Relaxed structures from a DFT study of these cases:
- Al on In's site with added H near the interface of amorphous Al2O3 on amorphous In3GaZn2O8
- Al on In's site near the interface of amorphous Al2O3 on amorphous In3GaZn2O8

They can include metastable forms and reference structures, such as a clean host or a free molecule. Learned potentials proposed many of the starting structures, and made any amorphous part.

A periodic cell (Al53Ga10HIn29O158Zn20, net moment 1 μB), relaxed in r2SCAN:
271
Lattice="11 0 0 0 11 0 0 0 26.1985" pbc="T T T"
O 7.538 9.483 0.227
O 0.337 10.075 0.187
In 8.242 3.53 0.39
In 2.553 3.76 0.624
O 5.546 7.171 0.615
Zn 6.935 0.249 0.795
Zn 3.595 0.35 0.752
O 9.217 5.199 1.006
Ga 5.731 5.279 1.039
O 5.969 3.197 1.14
In 3.465 7.463 1.086
O 1.31 7.736 1.141
In 9.391 9.11 1.07
O 3.851 5.227 1.405
In 0.09 6.027 1.41
Zn 0.049 2.441 1.607
O 9.181 2.255 1.708
O 3.266 9.685 1.718
O 3.288 2.047 1.893
Zn 1.328 9.714 1.946
O 1.029 4.008 2.255
O 5.855 0.123 2.416
O 9.432 7.502 2.41
O 0.856 0.804 2.549
O 8.853 10.526 2.565
Zn 8.451 5.735 2.717
In 5.327 2.131 2.79
O 6.515 5.632 2.754
O 3.927 7.273 3.154
Ga 2.34 1.543 3.45
Zn 4.118 5.198 3.408
Ga 10.326 0.108 3.499
Zn 8.872 2.734 3.536
In 4.281 9.469 3.549
O 0.559 6.525 3.62
O 0.238 9.448 3.627
O 7.155 1.981 3.94
O 9.431 4.515 4.024
Ga 10.179 7.745 4.123
In 7.267 10.706 4.138
O 4.692 3.531 4.212
O 6.145 8.937 4.209
O 3.57 0.395 4.261
In 0.634 4.454 4.321
Zn 2.309 7.133 4.287
O 10.02 1.494 4.622
In 6.4 6.897 4.571
O 2.645 5.298 4.822
O 1.759 2.583 4.858
O 8.526 7.13 5.024
O 2.952 8.734 5.212
Zn 1.171 9.482 5.371
In 6.327 2.888 5.634
O 8.82 10.153 5.594
O 6.836 4.999 5.691
O 10.827 8.105 5.909
Zn 4.332 0.5 6.036
O 6.378 0.507 6.006
In 3.165 3.858 6.14
In 8.943 5.017 6.074
O 0.087 4.841 6.336
O 5.173 6.964 6.3
In 9.1 1.036 6.488
Zn 1.169 1.563 6.466
O 4.537 2.362 6.622
O 8.135 2.974 6.795
In 8.848 8.415 6.86
O 1.219 10.646 6.855
Zn 0.37 6.578 7.078
In 3.869 8.289 7.119
Zn 5.864 5.492 7.325
O 10.621 1.875 7.517
O 4.311 10.339 7.645
O 2.12 2.825 7.69
O 9.334 6.453 7.689
O 1.755 7.794 7.864
O 7.153 8.783 8.044
In 6.431 10.79 8.03
O 4.187 4.684 8.078
Ga 0.87 9.494 8.215
O 8.339 0.596 8.459
In 3.988 2.544 8.692
In 7.785 2.804 8.9
O 10.134 9.193 8.864
O 5.93 1.707 8.978
In 0.356 3.023 8.998
O 6.84 4.852 8.955
O 4.342 8.059 9.239
Zn 8.642 5.658 9.315
O 9.499 3.921 9.753
Zn 2.258 7.557 9.781
O 1.768 9.716 9.828
In 6.507 8.132 9.915
In 3.903 10.143 9.866
O 3.216 1.141 10.048
In 4.846 5.204 10.025
In 9.221 0.116 10.279
O 1.764 3.68 10.356
Ga 10.112 8.1 10.419
O 6.017 10.161 10.397
O 10.793 1.444 10.465
O 0.508 6.947 10.601
O 8.468 7.208 10.552
Zn 1.421 0.468 10.671
O 4.644 3.276 10.809
O 7.975 1.811 10.944
Zn 5.985 1.702 10.968
O 3.158 6.276 10.954
O 5.957 6.493 11.238
Ga 2.955 2.717 11.525
In 1.391 5.29 11.662
O 9.791 9.517 11.656
In 9.396 3.072 11.849
O 3.614 9.468 11.965
O 2.075 1.277 12.345
Zn 7.756 6.452 12.309
In 4.311 7.397 12.312
Zn 5.496 10.267 12.562
O 5.398 1.145 12.717
O 10.832 4.357 12.678
O 2.812 4.119 12.757
O 8.04 4.585 12.768
O 5.962 8.459 12.93
H 5.375 3.993 13.043
O 10.021 1.549 13.354
Ga 9.773 8.932 13.45
In 2.33 9.399 13.594
Ga 0.84 1.38 13.658
O 0.485 8.179 13.716
O 8.312 7.785 13.756
O 5.395 3.828 14
O 3.173 7.471 14.009
Ga 5.93 2.012 14.203
Al 0.114 4.184 14.4
Al 7.98 4.214 14.479
Zn 3.451 4.385 14.466
Al 6.789 8.54 14.462
O 7.662 2.463 14.6
O 1.253 10.854 14.579
O 6.551 10.267 14.729
O 1.034 2.764 14.824
O 1.28 5.424 14.781
O 9.518 9.99 14.949
Al 0.813 7.086 15.092
In 9.194 1.099 15.283
O 9.582 4.26 15.301
O 7.34 5.588 15.453
O 3.17 9.442 15.633
O 4.02 5.833 15.838
Al 3.623 7.681 15.84
O 5.757 7.703 15.771
O 5.281 1.534 15.899
O 10.246 7.26 15.916
Al 6.222 0.022 16.259
O 3.016 3.557 16.288
Al 5.729 5.833 16.326
Al 8.712 6.453 16.348
Al 1.893 10.5 16.261
O 1.946 7.127 16.434
Al 9.824 8.987 16.383
Al 1.26 2.599 16.633
Al 2.221 5.276 16.585
O 7.876 0.368 16.825
O 10.433 2.021 16.787
O 8.195 8.214 16.753
O 2.163 1.114 16.853
Al 4.521 2.838 16.945
O 0.367 9.72 16.956
O 5.712 4.161 17.136
O 0.626 4.308 17.076
Al 9.795 3.68 17.24
O 5.546 9.836 17.36
Al 6.523 8.261 17.46
O 8.877 5.246 17.648
O 8.039 2.913 17.745
O 3.989 7.77 17.831
O 6.569 6.412 17.902
Al 7.231 4.45 18.078
O 2.645 10.238 18.208
Al 7.925 1.272 18.341
Al 4.151 9.419 18.349
O 4.222 2.024 18.448
O 2.53 5.329 18.358
Al 2.56 1.113 18.714
O 1.451 2.58 18.707
Al 0.882 9.633 18.683
Al 2.727 6.987 18.842
Al 1.096 4.405 19.025
O 10.197 3.525 19.118
O 6.476 0.635 19.157
O 1.359 8.027 19.19
O 6.79 8.552 19.223
O 10.162 9.127 19.237
O 9.324 0.91 19.363
Al 10.874 1.887 19.45
O 0.043 5.798 19.424
O 0.822 0.244 19.509
Al 7.184 6.823 19.677
O 7.431 4.775 19.831
Al 9.418 5.068 19.853
Al 10.656 7.47 19.89
Al 5.08 1.574 19.968
O 8.901 6.845 19.981
O 4.529 9.405 20.134
Al 9.466 10.375 20.242
Al 6.373 10.019 20.283
O 3.344 0.92 20.404
O 3.438 6.806 20.469
O 1.838 4.319 20.83
O 5.917 6.434 20.869
O 5.899 2.866 20.96
O 7.964 10.219 21.055
O 0.436 1.943 21.203
Al 6.107 4.672 21.3
Al 4.8 7.798 21.269
Al 0.946 0.236 21.431
O 5.561 0.399 21.377
O 2.062 9.858 21.523
Al 3.78 10.517 21.477
O 9.79 4.684 21.568
Al 2.921 5.529 21.561
O 0.088 7.489 21.613
O 10.408 10.439 21.707
Al 1.353 3.131 22.04
O 6.139 8.822 21.959
O 4.333 4.614 22.169
Al 6.488 1.712 22.3
Al 1.665 8.184 22.355
Al 0.058 5.792 22.467
O 3.592 8.277 22.558
Al 7.529 9.6 22.65
O 8.152 2.309 22.669
O 1.846 6.322 22.718
O 7.152 4.873 22.81
Al 8.798 4.123 22.933
O 2.738 2.453 22.98
O 0.592 4.069 23.282
O 3.955 10.939 23.283
O 0.996 0.459 23.4
Al 10.428 10.024 23.405
Al 4.115 3.445 23.49
O 8.954 8.925 23.459
O 6.997 0.103 23.555
O 5.559 2.425 23.671
O 9.779 5.906 23.733
O 0.722 8.833 23.84
Al 2.627 0.899 23.858
O 4.958 6.429 24.084
Al 8.533 1.539 24.248
Al 6.515 5.768 24.221
Al 4.098 7.902 24.192
Al 5.383 10.804 24.339
Al 9.207 7.396 24.398
O 9.814 0.343 24.546
O 9.315 3.379 24.575
O 7.511 7.129 24.822
O 5.338 9.098 24.803
Al 0.048 3.863 24.927
Al 0.509 0.619 25.345
O 3.977 3.409 25.277
O 2.773 8.038 25.328
O 2.326 0.638 25.535
O 7.44 1.8 25.638
Al 5.658 2.602 25.575
O 6.564 4.612 25.564
Al 0.981 8.416 25.605
O 5.163 0.775 25.813
O 0.428 2.346 25.838
O 10.226 7.777 25.782
Al 6.507 8.22 25.815
O 0.992 4.965 25.937

A periodic cell (Al53Ga10HIn29O158Zn20, charge -1), relaxed in r2SCAN:
271
Lattice="11 0 0 0 11 0 0 0 26.1985" pbc="T T T"
O 7.54 9.462 0.225
O 0.343 10.045 0.179
In 8.207 3.514 0.427
O 5.518 7.136 0.602
In 2.547 3.702 0.674
Zn 7.007 0.243 0.843
Zn 3.619 0.312 0.788
O 9.205 5.178 1.003
O 5.961 3.166 1.149
Ga 5.713 5.249 1.057
In 3.437 7.426 1.103
O 1.284 7.696 1.143
In 9.391 9.076 1.089
O 3.839 5.188 1.417
In 0.089 5.968 1.459
O 9.159 2.222 1.701
Zn 0.034 2.354 1.651
O 3.268 9.637 1.724
O 3.28 2.001 1.929
Zn 1.331 9.707 1.949
O 1.016 3.925 2.287
O 5.846 0.1 2.398
O 9.422 7.461 2.407
O 8.836 10.528 2.522
O 0.85 0.731 2.574
Zn 8.439 5.709 2.733
In 5.318 2.1 2.812
O 6.503 5.589 2.765
O 3.908 7.228 3.156
Zn 4.13 5.17 3.429
Ga 2.321 1.481 3.49
Zn 8.865 2.722 3.532
Ga 10.284 0.03 3.552
O 0.544 6.452 3.617
O 0.214 9.38 3.597
In 4.272 9.408 3.572
O 7.161 1.949 3.928
O 9.436 4.494 4.034
Ga 10.18 7.688 4.115
In 7.242 10.665 4.122
O 4.711 3.504 4.243
O 6.155 8.868 4.176
O 3.56 0.332 4.277
Zn 2.288 7.064 4.287
In 0.638 4.377 4.36
O 10.09 1.526 4.57
In 6.395 6.835 4.629
O 2.633 5.236 4.812
O 1.791 2.529 4.921
O 8.532 7.083 5.012
O 2.927 8.659 5.208
Zn 1.166 9.438 5.326
O 8.92 10.158 5.451
In 6.36 2.838 5.645
O 6.853 4.952 5.779
O 6.335 0.429 5.95
O 10.842 8.056 5.893
Zn 4.306 0.456 6.064
In 3.22 3.821 6.146
In 8.964 4.98 6.097
O 5.178 6.881 6.343
In 9.247 1.025 6.428
O 0.109 4.778 6.387
Zn 1.252 1.558 6.585
O 4.586 2.319 6.664
O 8.222 2.911 6.721
In 8.856 8.396 6.791
O 1.227 10.628 6.786
Zn 0.351 6.546 7.122
In 3.824 8.199 7.103
Zn 5.948 5.465 7.466
O 4.299 10.233 7.626
O 10.692 1.772 7.677
O 9.355 6.438 7.689
O 2.207 2.814 7.788
O 7.129 8.682 7.905
O 4.177 4.707 7.961
O 1.688 7.788 7.953
In 6.44 10.684 7.952
Ga 0.884 9.528 8.173
O 8.367 0.486 8.267
In 4.16 2.564 8.753
In 7.881 2.689 8.816
O 10.128 9.242 8.816
O 6.033 1.627 8.99
In 0.473 3.165 9.018
O 6.966 4.685 9.046
O 4.299 7.883 9.172
Zn 8.748 5.608 9.358
O 9.55 3.839 9.678
In 3.842 5.573 9.803
In 6.435 7.95 9.775
O 1.737 9.813 9.836
In 9.545 0.114 9.945
In 3.927 10.021 9.853
O 3.441 1.063 10.008
Zn 1.783 7.812 9.98
O 6.04 10.043 10.225
O 1.943 4.127 10.308
O 8.277 7.205 10.429
Ga 9.838 8.122 10.367
O 10.98 1.519 10.459
Zn 1.672 0.686 10.648
O 0.163 6.92 10.63
O 4.612 3.626 10.652
O 8.125 1.511 10.767
Zn 6.215 1.026 10.863
O 5.544 6.309 10.962
Zn 6.422 4.554 11.059
O 2.776 6.742 11.194
O 9.767 9.601 11.543
Ga 3.054 3.121 11.59
In 9.363 2.833 11.745
In 1.204 5.521 11.909
O 3.767 9.484 12.034
O 2.225 1.63 12.313
O 10.89 3.978 12.403
O 7.771 4.191 12.362
In 4.418 7.329 12.415
O 5.511 1.052 12.652
O 2.918 4.469 12.823
H 8.079 7.65 12.89
Zn 5.516 10.148 12.894
O 6.096 8.289 13.102
O 10.081 1.444 13.318
Ga 9.905 9.237 13.334
Ga 0.91 1.538 13.562
In 2.432 9.436 13.617
O 8.481 7.982 13.711
O 0.538 8.448 13.761
O 0.747 5.74 14.04
Ga 5.898 2.023 14.128
O 5.613 3.855 14.108
Al 7.492 4.202 14.128
Al 10.911 4.234 14.121
O 3.234 7.488 14.064
Zn 3.817 4.508 14.421
O 1.411 0.032 14.502
O 7.664 2.43 14.536
O 0.938 2.956 14.747
Al 6.89 8.505 14.704
O 6.437 10.244 14.743
O 9.33 4.559 14.8
O 9.541 10.112 14.897
Al 0.696 7.157 14.986
In 9.154 1.16 15.223
O 7.204 5.694 15.233
O 3.031 9.398 15.723
Al 8.896 5.968 15.829
O 10.117 7.288 15.849
O 5.242 1.521 15.861
O 4.022 5.799 15.941
Al 3.576 7.649 15.868
O 5.615 7.712 15.869
Al 1.792 10.555 16.226
Al 6.179 0.035 16.271
O 3.013 3.539 16.273
Al 5.759 5.868 16.333
O 1.858 6.889 16.267
Al 9.692 9.01 16.281
O 7.944 8.525 16.405
Al 1.212 2.673 16.498
O 10.385 2.114 16.692
Al 2.349 5.205 16.717
O 7.835 0.41 16.808
O 2.023 1.163 16.875
Al 4.553 2.837 16.905
O 0.273 9.727 16.923
O 5.74 4.17 17.146
O 0.637 4.335 17.057
Al 9.763 3.587 17.45
O 8.851 5.139 17.398
Al 6.504 8.294 17.442
O 5.47 9.86 17.386
O 8.034 2.886 17.868
O 6.611 6.427 17.899
O 3.836 7.771 17.854
Al 7.249 4.46 18.062
O 2.572 10.288 18.223
Al 4.063 9.43 18.337
Al 7.899 1.23 18.361
O 4.209 2.034 18.421
O 2.535 5.315 18.469
Al 2.532 1.153 18.706
Al 0.816 9.647 18.658
O 1.416 2.595 18.825
Al 2.684 6.986 18.945
Al 1.087 4.395 19.102
O 6.45 0.611 19.161
O 10.182 3.518 19.213
O 1.303 8.027 19.158
O 6.817 8.564 19.196
O 10.119 9.117 19.253
O 9.314 0.909 19.379
O -0.001 5.779 19.428
O 0.758 0.223 19.573
Al 10.874 1.868 19.562
Al 7.181 6.827 19.653
O 7.482 4.79 19.818
Al 10.638 7.466 19.898
Al 5.065 1.572 19.957
Al 9.404 5.07 19.983
O 8.892 6.841 20.023
O 4.507 9.386 20.125
Al 6.355 10.009 20.27
Al 9.463 10.373 20.267
O 3.337 0.923 20.388
O 3.385 6.813 20.551
O 5.887 6.415 20.825
O 5.907 2.862 20.949
O 1.786 4.345 20.915
O 7.946 10.226 21.055
O 0.411 1.922 21.295
Al 6.094 4.665 21.309
Al 4.787 7.791 21.291
O 5.541 0.393 21.372
Al 0.927 0.206 21.493
O 2.06 9.846 21.537
Al 3.773 10.523 21.474
O 9.811 4.652 21.64
Al 2.905 5.525 21.648
O 0.125 7.443 21.613
O 10.385 10.41 21.748
O 6.141 8.799 21.934
Al 1.336 3.119 22.11
O 4.325 4.587 22.181
Al 6.483 1.693 22.311
Al 1.671 8.179 22.39
Al 0.077 5.776 22.541
O 3.593 8.283 22.584
Al 7.511 9.592 22.646
O 8.143 2.308 22.693
O 7.143 4.879 22.811
O 1.851 6.323 22.816
O 2.737 2.435 23.001
Al 8.786 4.127 22.993
O 3.957 10.929 23.286
O 1.01 0.434 23.43
O 0.6 4.065 23.354
Al 10.393 9.985 23.443
O 6.972 0.085 23.544
Al 4.113 3.427 23.518
O 8.921 8.896 23.46
O 5.557 2.416 23.674
O 9.746 5.895 23.751
O 0.704 8.811 23.849
Al 2.64 0.883 23.893
O 4.936 6.407 24.048
Al 6.488 5.751 24.237
Al 4.088 7.883 24.215
Al 8.547 1.545 24.272
Al 9.17 7.379 24.422
Al 5.377 10.782 24.356
O 9.807 0.324 24.554
O 9.312 3.36 24.604
O 7.479 7.108 24.837
O 5.333 9.074 24.808
Al 0.044 3.823 24.994
O 3.966 3.378 25.295
O 2.757 8.017 25.336
Al 0.52 0.584 25.363
O 2.338 0.62 25.565
O 7.434 1.776 25.644
Al 5.647 2.567 25.591
O 6.541 4.585 25.563
Al 0.965 8.385 25.622
O 5.153 0.758 25.813
O 10.204 7.773 25.775
Al 6.493 8.207 25.842
O 0.415 2.299 25.867
O 0.991 4.926 25.984

A periodic cell (Al53Ga10HIn29O158Zn20, charge -1), relaxed in r2SCAN:
271
Lattice="11 0 0 0 11 0 0 0 26.1985" pbc="T T T"
O 7.546 9.492 0.222
O 0.34 10.079 0.183
In 8.209 3.544 0.415
O 5.516 7.171 0.589
In 2.549 3.738 0.656
Zn 3.61 0.34 0.775
Zn 6.991 0.271 0.82
O 9.218 5.205 0.981
Ga 5.713 5.283 1.045
O 5.965 3.195 1.137
In 3.442 7.461 1.103
O 1.293 7.738 1.139
In 9.399 9.114 1.079
O 3.839 5.223 1.412
In 0.095 6.011 1.432
Zn 0.031 2.381 1.642
O 9.156 2.244 1.69
O 3.264 9.672 1.724
O 3.277 2.03 1.905
Zn 1.326 9.738 1.962
O 1.018 3.959 2.259
O 5.857 0.128 2.39
O 9.45 7.49 2.388
O 8.852 10.539 2.546
O 0.846 0.768 2.584
O 6.522 5.64 2.733
Zn 8.455 5.738 2.711
In 5.32 2.124 2.793
O 3.915 7.259 3.159
Zn 4.119 5.197 3.43
Ga 2.332 1.524 3.477
Zn 8.86 2.735 3.524
Ga 10.291 0.06 3.579
O 0.571 6.487 3.597
O 0.238 9.419 3.631
In 4.266 9.446 3.572
O 7.152 1.977 3.934
O 9.431 4.514 4.003
Ga 10.205 7.716 4.1
In 7.249 10.706 4.128
O 4.709 3.532 4.202
O 6.152 8.921 4.179
O 3.583 0.382 4.26
In 0.64 4.409 4.324
Zn 2.303 7.11 4.312
O 10.05 1.542 4.598
In 6.406 6.887 4.583
O 2.639 5.274 4.829
O 1.78 2.565 4.895
O 8.545 7.125 4.989
O 2.931 8.723 5.211
Zn 1.163 9.487 5.395
O 8.912 10.191 5.486
In 6.311 2.887 5.629
O 6.842 5.005 5.697
O 10.859 8.068 5.885
O 6.365 0.484 5.983
Zn 4.321 0.494 6.052
In 8.951 4.997 6.064
In 3.15 3.889 6.213
O 0.094 4.824 6.317
O 5.117 6.917 6.266
In 9.139 1.067 6.459
Zn 1.192 1.564 6.524
O 4.524 2.364 6.627
O 8.125 2.97 6.772
In 8.903 8.42 6.786
O 1.214 10.634 6.894
Zn 0.378 6.548 7.085
In 3.854 8.262 7.118
Zn 5.85 5.488 7.334
O 10.627 1.922 7.532
O 4.301 10.301 7.637
O 2.125 2.822 7.75
O 9.358 6.444 7.666
O 1.756 7.754 7.886
O 7.156 8.737 7.856
In 6.428 10.755 8.006
O 4.193 4.68 8.112
Ga 0.935 9.475 8.269
O 8.347 0.561 8.376
In 3.998 2.528 8.72
In 7.766 2.763 8.873
O 10.174 9.174 8.863
O 5.933 1.669 8.967
O 6.837 4.862 8.974
In 0.377 3.003 9.084
O 4.338 7.993 9.239
Zn 8.688 5.596 9.27
O 9.457 3.841 9.73
In 6.538 8.042 9.708
Zn 2.272 7.437 9.786
O 1.833 9.648 9.894
In 3.977 10.096 9.898
O 3.261 1.078 10.058
In 4.896 5.178 10.087
In 9.243 0.035 10.169
O 6.11 10.068 10.24
O 10.811 1.355 10.438
O 1.807 3.691 10.427
Ga 10.165 8.05 10.4
O 8.516 7.168 10.491
Zn 1.468 0.443 10.673
O 0.543 6.898 10.679
O 4.659 3.229 10.783
O 7.943 1.668 10.903
Zn 5.96 1.607 10.973
O 3.187 6.219 11.021
O 6.008 6.59 11.272
Ga 2.998 2.721 11.568
O 9.807 9.496 11.591
In 9.295 2.919 11.827
In 1.405 5.268 11.858
O 3.764 9.523 12.091
Zn 7.885 6.357 12.2
In 4.337 7.418 12.281
O 2.106 1.262 12.355
O 10.829 4.024 12.511
H 6.766 8.379 12.514
O 8.037 4.542 12.697
O 5.341 1.199 12.772
O 2.877 4.048 12.873
Zn 5.359 10.343 13.057
O 6.045 8.452 13.152
O 10.016 1.44 13.34
Ga 9.79 9.014 13.374
Ga 0.838 1.44 13.624
In 2.331 9.439 13.616
O 8.36 7.813 13.663
O 0.498 8.35 13.76
O 3.268 7.5 14.002
O 0.918 5.638 14.122
Ga 5.886 2.103 14.235
Al 10.972 4.198 14.238
O 5.673 3.932 14.27
Al 7.527 4.199 14.337
Zn 3.811 4.481 14.381
O 7.69 2.417 14.547
O 1.283 10.939 14.596
O 0.945 2.851 14.796
Al 7.019 8.523 14.788
O 6.445 10.252 14.785
O 9.477 10.025 14.887
Al 0.725 7.093 14.993
O 9.496 4.437 15.223
In 9.186 1.113 15.259
O 7.305 5.655 15.414
O 3.075 9.399 15.686
Al 3.606 7.652 15.829
O 5.673 7.701 15.842
O 5.267 1.539 15.938
O 4.04 5.803 15.894
O 10.167 7.271 15.897
Al 8.961 5.977 16.03
Al 6.195 0.046 16.322
O 3.026 3.542 16.294
O 1.903 6.925 16.272
Al 9.736 8.998 16.31
Al 1.827 10.522 16.269
Al 5.76 5.859 16.371
O 7.986 8.503 16.47
Al 1.251 2.642 16.561
Al 2.365 5.213 16.691
O 7.861 0.4 16.827
O 10.419 2.057 16.765
O 2.099 1.137 16.876
O 0.288 9.717 16.946
Al 4.543 2.858 16.96
O 0.66 4.347 17.035
O 5.717 4.192 17.226
Al 9.785 3.632 17.332
O 5.488 9.847 17.4
Al 6.51 8.283 17.475
O 8.886 5.214 17.626
O 8.04 2.916 17.793
O 3.876 7.762 17.843
O 6.59 6.447 17.942
Al 7.246 4.466 18.116
O 2.588 10.256 18.216
Al 4.082 9.414 18.35
Al 7.916 1.27 18.356
O 2.552 5.322 18.446
O 4.205 2.039 18.459
Al 2.539 1.138 18.715
Al 0.828 9.644 18.675
O 1.438 2.603 18.759
Al 2.7 6.988 18.929
Al 1.093 4.405 19.071
O 6.461 0.642 19.155
O 10.206 3.531 19.151
O 1.321 8.029 19.164
O 6.832 8.583 19.221
O 10.132 9.131 19.266
O 9.316 0.927 19.38
O 0.034 5.8 19.43
O 0.786 0.247 19.534
Al 10.878 1.887 19.496
Al 7.189 6.847 19.685
O 7.462 4.78 19.862
Al 9.418 5.077 19.902
Al 10.645 7.476 19.903
Al 5.064 1.579 19.976
O 8.902 6.849 20.015
O 4.516 9.391 20.131
Al 6.361 10.029 20.279
Al 9.456 10.392 20.265
O 3.327 0.916 20.405
O 3.405 6.823 20.538
O 1.809 4.344 20.885
O 5.9 6.434 20.852
O 5.9 2.867 20.964
O 7.948 10.252 21.065
O 0.425 1.946 21.241
Al 6.107 4.674 21.311
Al 4.797 7.801 21.301
O 5.544 0.398 21.371
Al 0.938 0.235 21.459
O 2.049 9.854 21.521
Al 3.768 10.512 21.482
O 9.81 4.677 21.594
Al 2.912 5.532 21.625
O 0.112 7.475 21.617
O 10.395 10.444 21.73
O 6.145 8.818 21.947
Al 1.336 3.135 22.082
O 4.331 4.606 22.179
Al 6.49 1.703 22.314
Al 1.667 8.195 22.382
Al 0.069 5.794 22.505
O 3.592 8.315 22.578
O 8.15 2.326 22.681
Al 7.516 9.614 22.654
O 7.15 4.892 22.814
O 1.85 6.336 22.783
O 2.734 2.459 22.992
Al 8.798 4.152 22.961
O 0.59 4.08 23.325
O 3.951 10.948 23.284
O 1.005 0.463 23.408
Al 10.411 10.025 23.426
O 6.971 0.109 23.542
Al 4.114 3.443 23.506
O 8.938 8.93 23.458
O 5.556 2.428 23.672
O 9.749 5.916 23.729
O 0.714 8.844 23.846
Al 2.632 0.906 23.877
O 4.95 6.446 24.031
Al 6.499 5.782 24.227
Al 4.094 7.916 24.21
Al 8.561 1.586 24.266
Al 9.186 7.405 24.408
Al 5.375 10.813 24.351
O 9.814 0.356 24.549
O 9.316 3.388 24.588
O 7.492 7.14 24.828
O 5.337 9.107 24.806
Al 0.047 3.856 24.972
O 3.969 3.407 25.285
O 2.764 8.044 25.332
Al 0.516 0.616 25.359
O 2.333 0.64 25.549
O 7.437 1.807 25.633
Al 5.649 2.596 25.582
O 6.542 4.621 25.559
Al 0.973 8.42 25.616
O 5.155 0.785 25.812
O 10.216 7.794 25.768
Al 6.501 8.236 25.833
O 0.421 2.334 25.858
O 0.998 4.962 25.958
